Relaxed point defects in SnS4Na4 (P-421c)

Each is one defect in a periodic cell, named by the atoms that it adds and removes. Nearby atoms may have rearranged, and its site needn't be the most stable one. Unless it was free, the lattice is the bulk crystal's, which may come from another functional.

Sn in place of one S atom (Na24S23Sn7, charge -1, atomic moments summing to 0.5 μB), relaxed in r2SCAN+rVV10:
54
Lattice="0 7.7577 -6.9398 7.7577 0 -6.9398 -7.7577 -7.7577 -6.9398" pbc="T T T"
Na -2.255 -0.673 -17.681
Na 0.691 -2.267 -17.241
S -1.994 -3.081 -16.074
S 2.223 3.209 -15.858
S 1.837 -0.726 -15.122
S -1.957 0.717 -15.131
Na -3.24 -1.535 -14.125
Na 3.196 1.513 -13.998
Sn -0.03 -7.74 -13.845
Na -1.641 -4.601 -13.827
Na 1.475 -3.069 -13.761
Sn -0.045 0.045 -13.831
Na -1.561 3.227 -13.615
Na 1.509 4.624 -13.648
S 6.961 5.712 -12.685
S 0.751 1.924 -12.552
S -0.774 -1.817 -12.541
Sn 0.795 -5.663 -12.286
S -3.121 -5.733 -11.757
S 3.141 5.766 -11.767
S -4.611 -1.967 -11.737
S 3.159 -2.016 -11.722
S -3.102 1.979 -11.731
S 4.663 2.026 -11.743
Na -2.313 -0.715 -10.607
Na 2.409 0.692 -10.619
Sn -3.896 -3.865 -10.454
Na -5.225 0.658 -10.372
Sn -3.793 3.875 -10.419
Sn 3.906 3.904 -10.444
Na 0.738 -2.525 -10.297
Na -0.646 2.304 -10.174
Na 0.716 5.387 -10.228
Na 7.07 2.324 -10.146
Na -0.855 -5.4 -9.92
S -1.872 4.599 -9.179
S -5.759 -4.598 -9.135
S -2.064 -3.112 -9.058
S 2.066 3.119 -9.1
S 1.763 -0.781 -8.349
S 5.753 0.645 -8.312
S -1.938 0.749 -8.252
S 1.844 6.976 -8.324
Na -4.545 -6.272 -7.264
Na 4.6 -1.647 -7.236
Na 3.178 1.413 -7.181
Na -3.217 -1.519 -7.134
Sn -0.043 -0.021 -6.973
Na -1.496 3.172 -6.758
Na 1.521 4.616 -6.782
S -0.77 -1.889 -5.645
S 0.753 1.806 -5.637
Na -2.327 -0.711 -3.699
Na 2.371 0.679 -3.682

Sn in place of one Na atom (Na23S24Sn7, charge +3), relaxed in r2SCAN+rVV10:
54
Lattice="0 7.7577 -6.9398 7.7577 0 -6.9398 -7.7577 -7.7577 -6.9398" pbc="T T T"
Na -2.414 -0.692 -17.541
Na 0.629 -2.383 -17.223
S -1.953 -3.107 -16.08
S 1.93 2.93 -16.04
S -1.849 0.729 -15.182
S 1.844 -0.977 -15.056
Na -3.278 -1.563 -14.225
Na -4.407 1.483 -14.106
Sn 0.019 -7.553 -14.02
Na 3.218 1.53 -14.018
Sn -0.034 0.045 -13.849
Na -1.794 -4.585 -13.72
Sn 1.494 -3.193 -13.708
Na 1.545 4.607 -13.688
Na -1.5 3.238 -13.559
S 0.772 -5.508 -12.697
S -0.564 -2.119 -12.706
S 0.76 1.802 -12.496
S 7.112 6.24 -12.519
S 3.084 -2.427 -12.001
S 3.161 5.729 -11.767
S -4.566 -1.988 -11.715
S -3.076 1.792 -11.717
S 4.597 1.971 -11.697
S -3.207 -5.739 -11.591
Na -5.449 0.57 -10.747
Na -2.314 -0.662 -10.51
Na 2.344 0.849 -10.468
Sn -3.788 -3.784 -10.359
Sn -3.907 3.57 -10.375
Sn 3.896 3.889 -10.414
Na 6.976 2.346 -10.262
Na -0.727 -5.391 -10.201
Na 0.761 5.433 -10.217
Na 0.721 -2.424 -10.076
Na -0.643 2.412 -10.106
S -2.187 4.66 -9.154
S -1.933 -3.094 -9.035
S 2.03 3.243 -9.034
S -5.716 -4.484 -8.863
S 1.868 -0.724 -8.255
S 5.832 0.839 -8.285
S 1.897 7.162 -8.309
S -1.87 0.818 -8.223
Na -3.007 -1.45 -7.122
Na 4.583 -1.438 -7.135
Na 3.105 1.573 -7.115
Sn 0.012 0.07 -6.914
Na -1.588 3.219 -6.706
Na 1.471 4.695 -6.723
S -0.717 -1.802 -5.576
S 0.746 1.973 -5.608
Na 2.302 0.568 -3.84
Na -2.316 -0.654 -3.663

Sn in place of one Na atom (Na23S24Sn7, charge +1), relaxed in r2SCAN+rVV10:
54
Lattice="0 7.7577 -6.9398 7.7577 0 -6.9398 -7.7577 -7.7577 -6.9398" pbc="T T T"
Na -2.328 -0.717 -17.593
Na 0.696 -2.394 -17.218
S -1.971 -3.132 -16.031
S 1.984 3.076 -16.042
S -1.898 0.77 -15.213
S 1.815 -0.82 -15.121
Na -3.226 -1.528 -14.149
Na 3.216 1.548 -14.058
Sn -0.067 0.107 -13.855
Na -1.524 -4.647 -13.725
Na 1.541 4.597 -13.673
Sn 1.474 -3.093 -13.628
S 0.769 1.909 -12.552
S 7.001 5.827 -12.596
S 0.724 -5.996 -12.521
S -0.742 -1.805 -12.52
S -3.095 -5.761 -11.76
S -4.602 -1.986 -11.751
S -3.129 1.988 -11.756
S 3.11 -2.035 -11.748
S 4.636 1.992 -11.716
S 3.151 5.741 -11.734
Na -2.383 -0.669 -10.571
Na -5.387 0.642 -10.646
Na 2.356 0.747 -10.573
Sn -3.834 -3.873 -10.48
Sn -3.89 3.807 -10.399
Sn 3.901 3.879 -10.408
Na -0.713 -5.41 -10.214
Na 7.06 2.33 -10.219
Na -0.69 2.38 -10.186
Na 0.73 5.402 -10.222
Na 0.649 -2.361 -10.084
S -5.705 -4.611 -9.162
S -2.003 -3.122 -9.107
S 2.021 3.147 -9.09
S -2.057 4.635 -9.115
S 1.877 -0.748 -8.26
S 5.892 0.732 -8.272
S -1.868 0.771 -8.252
S 1.879 7.017 -8.286
Na -4.613 -6.228 -7.158
Na 4.568 -1.517 -7.153
Na 3.182 1.525 -7.159
Na -3.084 -1.5 -7.149
Sn -0.01 7.695 -6.969
Sn 0.013 0.017 -6.935
Na -1.533 -4.525 -6.726
Na -1.516 3.19 -6.72
Na 1.533 4.577 -6.747
S -0.742 -1.861 -5.623
S 0.77 1.876 -5.622
Na -2.312 -0.682 -3.672
Na 2.388 0.673 -3.716
